Relaxed structures: amorphous Ge22As19S29.5Se29.5

A learned potential made each cell by melting and quenching, and set its density. DFT then relaxed only the atoms.

A cell of the glass (As16Ge18S24Se24), relaxed in r2SCAN-D3:
82
Lattice="13.4639 0 0 0 13.4639 0 0 0 13.4639" pbc="T T T"
S 3.212 3.856 0.213
S 0.269 9.806 0.359
As 6.982 10.123 0.482
Se 8.096 4.27 0.683
Se 3.157 7.443 0.73
Ge 0.781 7.705 0.822
As 11.597 9.952 1.043
Se 8.424 11.947 1.186
S 11.489 3.414 1.391
Se 2.101 12.993 1.424
Ge 12.982 1.817 1.585
As 6.864 2.582 1.91
Ge 3.93 11.66 2.096
S 12.184 13.254 2.237
As 2.721 4.93 2.253
S 0.097 7.275 2.908
S 10.053 7.395 2.909
As 9.06 1.52 3.068
As 0.557 12.307 3.12
S 0.864 2.592 3.203
S 3.302 9.874 3.187
As 11.859 8.705 3.263
Ge 7.346 12.019 3.287
Se 5.239 13.131 3.425
Se 4.429 4.604 3.574
S 7.031 9.931 3.882
Ge 0.654 0.872 4.617
S 8.483 13.384 4.607
S 11.189 4.227 4.703
Ge 10.009 6.11 4.717
Se 7.841 5.172 4.769
Ge 9.182 3.177 4.929
Ge 4.887 10.241 4.935
S 5.384 7.699 5.311
Se 11.986 1.263 5.667
S 2.175 1.447 6.184
Se 10.388 11.093 6.683
Se 0.485 11.597 6.683
As 7.1 8.231 6.842
Se 10.381 7.075 6.877
S 8.931 2.251 6.998
Se 3.279 4.893 6.984
As 12.589 8.052 6.972
Ge 11.908 12.844 7.037
Ge 4.281 7.025 7.187
Se 2.831 8.835 7.624
S 6.626 10.291 7.618
Ge 1.945 13.194 7.59
Se 4.254 12.648 7.69
As 12.979 4.68 8.144
As 9.051 4.151 8.289
Ge 11.461 9.744 8.386
Ge 4.518 10.338 8.409
S 6.108 6.966 8.462
Se 13.448 6.908 8.897
As 6.063 2.217 8.989
S 11.341 0.171 9.062
Ge 2.989 4.341 9.316
Se 11.082 4.041 9.565
Se 9.7 8.715 9.618
S 1.447 0.165 9.707
S 0.858 3.719 9.731
S 12.908 10.436 10
Se 6.807 0.207 10.083
S 4.016 2.472 10.065
As 7.428 3.9 10.237
Ge 12.957 12.661 10.188
S 4.316 10.45 10.541
Ge 4.437 12.877 10.487
Se 3.678 6.204 10.643
Se 7.466 10.106 11.582
As 9.874 10.065 11.597
Se 9.928 1.219 12.34
Ge 8.011 2.64 12.366
S 12.775 13.025 12.38
As 0.104 1.672 12.628
As 11.416 3.064 12.6
Ge 2.547 5.693 12.645
Se 0.195 6.111 12.615
Se 10.419 8.321 13.209
S 6.477 1.408 13.456
Se 4.888 11.256 13.451

A cell of the glass (As14Ge17S23Se23), relaxed in r2SCAN-D3:
77
Lattice="13.1919 0 0 0 13.1919 0 0 0 13.1919" pbc="T T T"
Se 10.591 6.402 0.085
S 2.411 10.429 0.344
Se 4.377 7.891 0.516
Se 11.076 2.386 0.584
Se 8.523 12.553 0.762
S 7.881 8.881 0.999
As 6.139 13.021 1.025
Ge 12.319 0.504 1.288
S 1.366 0.745 1.356
Se 7.386 3.4 1.652
Se 1.36 4.264 1.683
As 5.409 7.43 2.686
As 6.235 1.594 2.785
As 3.354 3.94 2.961
S 3.218 7.305 3.226
S 11.446 12.91 3.185
As 9.905 1.377 3.53
Se 5.989 9.596 3.742
Se 3.256 12.913 3.87
As 7.812 13.132 3.861
Se 9.43 5.544 4.085
S 0.599 6.103 4.322
Ge 2.741 2.002 4.443
As 2.782 5.674 4.752
S 0.579 2.273 5.012
As 7.95 3.866 5.027
As 3.996 9.8 5.018
Se 5.879 5.205 5.153
S 11.379 8.398 5.587
S 10.415 1.961 5.651
As 4.04 12.079 5.991
Se 7.101 0.526 6.091
Ge 10.024 6.667 6.072
Ge 12.979 6.966 6.22
S 10.171 11.531 6.415
S 3.564 2.259 6.535
Ge 9.337 0.377 6.801
Se 1.853 11.385 6.953
Ge 1.404 2.48 7.064
S 11.587 5.431 7.104
Se 4.757 8.967 7.199
S 8.195 3.928 7.307
Ge 6.777 5.657 7.302
Se 8.198 7.567 7.302
S 1.301 7.506 7.776
Ge 2.573 9.378 7.978
S 1.353 4.33 8.33
Se 0.131 1.096 8.492
Ge 10.356 11.513 8.638
S 9.701 0.465 8.989
Se 5.086 5.846 8.953
Se 12.554 10.956 9.348
S 8.926 10.123 9.605
Se 11.301 7.543 9.706
Ge 0.191 3.076 9.77
As 5.114 3.76 10.235
S 2.469 9.083 10.227
Se 11.22 3.828 10.374
Se 7.466 3.904 10.823
As 12.125 9.359 11.059
S 2.576 12.718 11.11
S 7.4 7.414 11.205
Ge 11.86 5.919 11.301
S 1.42 2.467 11.517
Ge 3.378 10.676 11.519
Se 5.736 10.73 11.456
Se 1.005 6.223 11.596
As 9.913 10.292 11.621
Se 4.37 4.748 12.32
S 5.781 1.074 12.421
Ge 9.126 8.097 12.45
As 9.55 0.98 12.483
Ge 2.036 4.324 12.575
Ge 6.267 8.714 12.634
Ge 7.534 2.419 12.66
S 12.37 12.179 12.822
Ge 1.406 12.337 12.987

A cell of the glass (As16Ge18S24Se24), relaxed in r2SCAN-D3:
82
Lattice="13.4639 0 0 0 13.4639 0 0 0 13.4639" pbc="T T T"
Se 0.528 12.607 0.065
S 13.021 2.786 0.18
Ge 10.49 7.058 0.154
Se 10.72 11.174 0.184
As 4.78 0.085 0.546
Ge 3.384 9.862 0.627
Ge 9.079 12.844 0.73
Ge 1.078 1.276 0.882
S 9.989 5.138 1.202
S 7.28 11.699 1.49
Se 5.621 5.82 1.631
Se 9.193 8.446 1.57
S 1.558 4.87 1.768
As 12.363 11.936 1.788
Se 3.622 11.87 1.889
S 2.766 8.466 2.323
S 13.145 9.971 2.436
As 9.089 6.41 2.835
Se 9.545 0.411 2.885
Ge 4.7 7.565 2.98
Se 0.9 1.298 3.281
As 0.584 6.222 3.311
S 6.056 9.308 3.322
Ge 1.881 3.428 3.44
Ge 7.717 12.497 3.551
S 3.992 2.803 3.683
Ge 5.336 4.589 3.65
Se 11.163 6.362 4.227
S 5.94 0.155 4.298
Se 7.447 3.701 4.255
Ge 1.077 10.618 4.259
Se 4.319 6.321 4.929
S 0.92 4.775 4.98
Se 8.42 10.853 5.18
S 0.877 8.415 5.295
As 6.98 8.899 5.324
Ge 6.849 1.778 5.584
Se 12.453 11.458 5.664
As 10.41 7.928 5.895
Ge 12.533 9.181 6.333
S 8.747 0.982 6.469
Se 5.112 9.349 6.877
S 1.816 0.661 7.247
As 5.129 2.416 7.245
S 6.885 6.016 7.375
Se 10.264 6.531 7.831
As 1.165 2.716 7.869
Ge 0.073 12.711 7.956
As 12.496 5.742 8.081
S 3.355 6.404 8.301
Ge 5.396 7.416 8.256
Ge 6.457 4.1 8.492
Se 1.623 10.865 8.631
Se 5.78 0.721 8.747
Ge 8.114 1.237 8.651
Ge 13.246 9.428 8.682
As 12.318 2.204 8.885
S 8.502 3.409 9.011
S 0.148 7.333 9.649
S 2.474 2.958 9.731
S 7.721 11.61 9.862
Se 12.244 4.357 9.996
Ge 3.376 5.004 10.078
As 9.305 13.19 10.237
Se 6.489 7.915 10.287
S 11.771 10.07 10.275
Se 13.121 0.813 10.646
Se 5.571 4.385 10.669
As 2.61 8.319 10.941
As 5.074 9.64 11.136
Ge 11.985 8.058 11.183
S 9.993 7.073 11.421
As 6.815 11.429 11.9
S 4.831 12.646 11.942
Se 2.482 6.111 11.972
Se 9.934 2.586 12.104
As 8.272 0.803 12.245
S 1.806 9.696 12.504
As 11.776 1.177 12.667
Se 3.124 1.805 13.341
S 5.234 8.935 13.306
Se 12.757 7.747 13.384

A cell of the glass (As16Ge18S24Se24), relaxed in r2SCAN-D3:
82
Lattice="13.4639 0 0 0 13.4639 0 0 0 13.4639" pbc="T T T"
Ge 7.292 2.759 0.243
Se 5.316 3.977 0.556
As 7.405 10.908 1.003
Se 9.705 11.606 1.177
Se 11.301 8.312 1.749
S 7.504 8.7 1.668
Ge 13.051 4.113 1.903
S 9.698 5.485 1.902
Se 1.541 9.033 1.899
Se 1.842 3.287 2.007
S 8.081 2.146 2.247
S 11.677 2.385 2.354
Ge 9.774 3.449 2.849
Ge 12.924 9.544 2.907
S 12.324 11.662 3.38
As 10.816 6.68 3.477
Se 4.961 6.594 3.58
S 2.416 11.768 3.62
Se 12.95 5.611 3.758
Ge 7.395 9.068 3.812
As 2.333 4.39 4.082
As 2.475 9.587 4.05
As 4.825 4.231 4.214
S 5.917 10.718 4.237
Se 9.469 13.417 4.472
S 9.402 9.621 4.613
Se 9.503 3.868 5.15
As 6.771 7.042 5.051
Se 0.164 9.053 5.232
Ge 12.672 11.308 5.561
As 1.682 2.684 5.741
Ge 2.571 12.571 5.703
Se 3.611 1.218 5.793
Ge 9.253 11.461 5.862
Ge 9.284 1.673 6.08
Ge 5.65 10.247 6.38
Se 4.991 4.436 6.62
S 0.534 12.741 6.608
S 5.883 8.087 6.872
S 7.299 1.771 7.12
S 11.102 11.117 7.137
Se 3.494 10.902 7.158
Ge 2.755 4.175 7.391
Se 1.838 6.361 7.53
Se 7.44 11.515 7.61
S 10.78 1.521 7.738
Se 7.929 3.692 8.046
S 9.192 6.807 7.973
As 8.641 10.379 9.331
As 9.466 2.422 9.394
S 2.718 3.177 9.36
As 7.84 8.065 9.422
S 12.48 7.491 9.499
Ge 0.759 6.074 9.633
As 0.407 3.595 9.739
Ge 10.494 6.475 9.743
Se 4.659 12.806 10.034
As 11.112 4.117 10.095
S 4.38 9.379 10.146
S 0.786 0.007 10.151
Se 5.389 5.886 10.419
S 5.793 2.78 10.61
S 9.309 7.699 11.174
Ge 3.935 7.547 11.262
Se 11.542 10.632 11.268
Ge 2.636 12.959 11.275
S 1.795 6.875 11.453
Ge 5.277 0.927 11.683
As 4.359 4.128 11.687
Ge 13.311 12.109 11.717
Se 0.576 3.326 12.143
Se 7.442 10.47 12.104
Ge 4.846 10.35 12.27
As 10.784 3.371 12.402
S 1.808 11.196 12.361
As 10.206 12.372 12.44
Se 8.566 4.327 12.486
S 3.336 1.019 12.775
S 7.048 0.613 12.984
As 12.563 5.009 13.068
Se 12.223 13.417 13.349
Se 4.471 8.11 13.444

A cell of the glass (As14Ge17S23Se23), relaxed in r2SCAN-D3:
77
Lattice="13.1919 0 0 0 13.1919 0 0 0 13.1919" pbc="T T T"
Se 11.867 9.408 0.331
S 9.774 12.36 0.333
As 4.157 8.312 0.381
S 8.597 3.299 0.574
As 1.578 8.344 0.588
S 6.586 0.249 0.874
Ge 10.371 7.636 0.88
Se 4.49 10.591 1.182
S 4.955 3.073 1.487
Ge 10.245 10.568 1.536
Se 11.972 4.333 1.594
S 8.701 8.945 1.654
As 8.596 0.334 1.928
As 4.493 5.178 2.041
S 1.104 6.96 2.282
Ge 8.658 4.597 2.448
As 10.72 6.007 2.696
Se 6.686 5.896 2.982
Ge 3.725 10.209 3.358
Se 1.348 10.423 3.41
S 11.369 11.218 3.354
Se 7.811 11.849 3.528
S 4.073 7.996 3.82
Se 9.37 2.811 3.92
Se 3.119 4.642 3.941
As 1.164 8.202 4.238
As 3.932 2.513 4.617
S 4.516 11.89 4.616
Ge 9.771 11.638 4.82
S 12.131 8.182 4.857
Se 6.22 2.772 5.233
S 12.166 4.436 5.394
S 6.885 9.151 5.388
S 8.711 5.989 5.722
Se 1.407 0.527 5.777
Ge 9.981 4.155 5.759
Ge 5.054 8.001 5.839
S 10.462 0.157 6.08
Ge 12.537 6.475 6.229
Ge 5.582 10.789 6.226
Ge 6.885 4.782 6.383
As 2.364 2.588 6.585
Se 9.674 10.008 6.562
Se 1.631 6.579 6.875
S 5.161 6.094 6.951
S 4.038 9.469 7.193
S 6.655 12.393 7.292
S 9.582 3.047 7.666
Ge 10.644 11.826 7.704
Ge 0.72 0.127 7.985
Se 3.981 1.688 8.162
S 11.596 6.456 8.253
Se 12.853 11.226 8.286
S 12.48 1.773 8.427
As 7.61 3.704 8.47
Ge 0.526 6.227 8.928
Se 7.379 9.07 8.932
Ge 7.485 11.415 9.145
As 2.706 0.159 9.467
Se 8.353 5.681 9.592
S 9.486 12.333 9.555
S 1.609 4.422 9.679
Ge 0.211 2.758 10.185
As 6.169 6.174 10.435
Se 0.689 7.891 10.578
Se 6.141 11.94 11.025
As 6.567 8.542 11.119
Se 11.485 3.543 11.225
Se 4.122 8.805 11.216
Se 1.652 1.268 11.31
Se 5.926 2.336 11.273
As 7.424 0.545 11.975
S 10.293 6.506 12.169
As 1.328 6.347 12.271
Ge 12.167 5.349 12.638
Se 6.448 5.967 12.832
Ge 6.484 3.637 13.142

A cell of the glass (As16Ge18S24Se24), relaxed in r2SCAN-D3:
82
Lattice="13.4639 0 0 0 13.4639 0 0 0 13.4639" pbc="T T T"
Se 3.995 6.619 0.174
As 3.655 2.789 0.507
S 7.222 4.743 0.726
Se 9.732 8.049 0.746
S 2.88 10.016 0.719
Ge 8.219 9.82 0.783
Se 1.496 3.657 0.918
S 1.477 0.098 1.077
Se 9.889 13.363 1.209
Se 0.566 7.567 1.268
S 3.405 0.634 1.545
Ge 5.589 5.801 1.717
As 2.885 8.007 1.818
Ge 8.581 6.15 2.036
As 11.728 2.619 2.215
S 7.712 10.676 2.849
Se 6.263 1.329 2.941
S 9.597 2.814 2.906
S 6.715 7.298 2.884
S 4.178 4.601 3.047
Se 12.342 4.744 3.115
Ge 9.481 12.011 3.125
Se 11.355 10.611 3.548
Ge 4.342 0.001 3.821
Ge 10.034 4.862 3.994
Ge 5.419 3.123 4.161
As 10.036 8.735 4.194
Se 1.972 10.117 4.359
Se 11.987 7.51 4.97
S 8.913 13.119 5.014
Se 3.639 1.996 5.346
S 6.729 4.466 5.329
As 10.706 0.96 5.408
S 1.177 13.182 5.539
S 3.34 6.887 5.922
Se 5.587 9.711 5.891
As 0.412 11.043 5.926
Ge 3.262 9.139 6.118
Se 9.995 2.965 6.644
As 6.682 7.709 6.568
Se 9.357 9.299 6.554
Se 0.082 3.221 6.772
Ge 7.663 3.271 6.979
S 4.769 12.504 7.075
Ge 0.166 0.873 7.158
S 6.915 1.21 7.182
As 11.276 8.109 7.179
Se 11.535 13.272 7.44
As 4.704 1.177 7.571
As 2.089 10.458 7.892
Ge 2.932 6.383 8.035
S 3.356 4.198 8.329
Se 0.575 6.765 8.321
As 9.359 5.821 8.588
Ge 1.352 3.243 8.807
S 7.425 4.502 8.82
Ge 4.521 10.831 8.783
S 1.505 0.992 8.987
As 6.451 7.723 9.028
Ge 0.849 8.923 9.352
Se 6.991 10.181 9.384
Se 11.066 4.375 9.51
S 4.179 7.541 9.504
S 12.464 10.16 9.453
Se 9.275 7.049 10.643
Se 0.735 4.283 10.854
S 4.092 11.613 10.94
As 11.52 6.085 11.113
Se 10.18 11.622 11.089
S 1.386 8.124 11.362
As 11.621 9.771 11.548
Ge 6.101 10.961 11.555
Se 3.451 1.588 11.893
As 1.409 0.439 12.226
S 7.126 12.817 12.244
Ge 0.266 2.641 12.594
S 13.003 10.942 12.944
Ge 8.955 11.847 13.094
As 11.311 2.959 13.166
S 11.374 5.189 13.223
Se 6.19 9.238 13.186
Ge 1.014 9.329 13.224
